Relaxed crystal structures

TlAgS2 (I-4m2), relaxed in r2SCAN:
{"group": "I-4m2", "cell": {"a": 4.505, "c": 9.483}, "sites": [["Tl", "2a", 0, 0, 0], ["Ag", "2c", 0, 0.5, 0.25], ["S", "4e", 0, 0, 0.3889]]}

TlAgS2 (P2/c), relaxed in r2SCAN:
{"group": "P2/c", "cell": {"a": 4.286, "b": 4.887, "c": 11.109, "beta": 117.92}, "sites": [["Ag", "2a", 0, 0, 0], ["Tl", "2f", 0.5, 0.6605, 0.25], ["S", "4g", 0.7912, 0.1847, 0.1498]]}

TlAgS2 (P-1), no spin, relaxed in r2SCAN:
{"group": "P-1", "cell": {"a": 4.29, "b": 4.906, "c": 11.094, "alpha": 88.85, "beta": 117.64, "gamma": 87.9}, "sites": [["Ag", "1a", 0, 0, 0], ["Ag", "1b", 0, 0, 0.5], ["Tl", "2i", 0.5271, 0.6598, 0.2571], ["S", "2i", 0.7758, 0.1765, 0.1465], ["S", "2i", 0.1939, 0.186, 0.3454]]}

TlAuS2 (Cmcm), relaxed in r2SCAN:
{"group": "Cmcm", "cell": {"a": 4.621, "b": 14.278, "c": 7.019}, "sites": [["Au", "4c", 0, 0.0031, 0.25], ["Tl", "4c", 0, 0.2997, 0.25], ["S", "8f", 0, 0.1109, -0.0055]]}

TlAuS2 (P2/c), no spin, relaxed in r2SCAN:
{"group": "P2/c", "cell": {"a": 4.555, "b": 4.886, "c": 10.166, "beta": 108.38}, "sites": [["Au", "2a", 0, 0, 0], ["Tl", "2f", 0.5, 0.785, 0.25], ["S", "4g", 0.8318, 0.2644, 0.1523]]}

AuInSe2 (P42/m), relaxed in r2SCAN:
{"group": "P4_2/m", "cell": {"a": 6.085, "c": 6.995}, "sites": [["In", "2e", 0, 0, 0.25], ["Au", "2d", 0, 0.5, 0.5], ["Se", "4j", 0.1975, 0.2595, 0]]}

AuGaTe2 (I-42m), relaxed in r2SCANh:
{"group": "I-42m", "cell": {"a": 6.096, "c": 13.928}, "sites": [["Au", "4e", 0, 0, 0.1018], ["Ga", "4d", 0, 0.5, 0.25], ["Te", "8i", 0.2085, 0.2085, 0.3641]]}
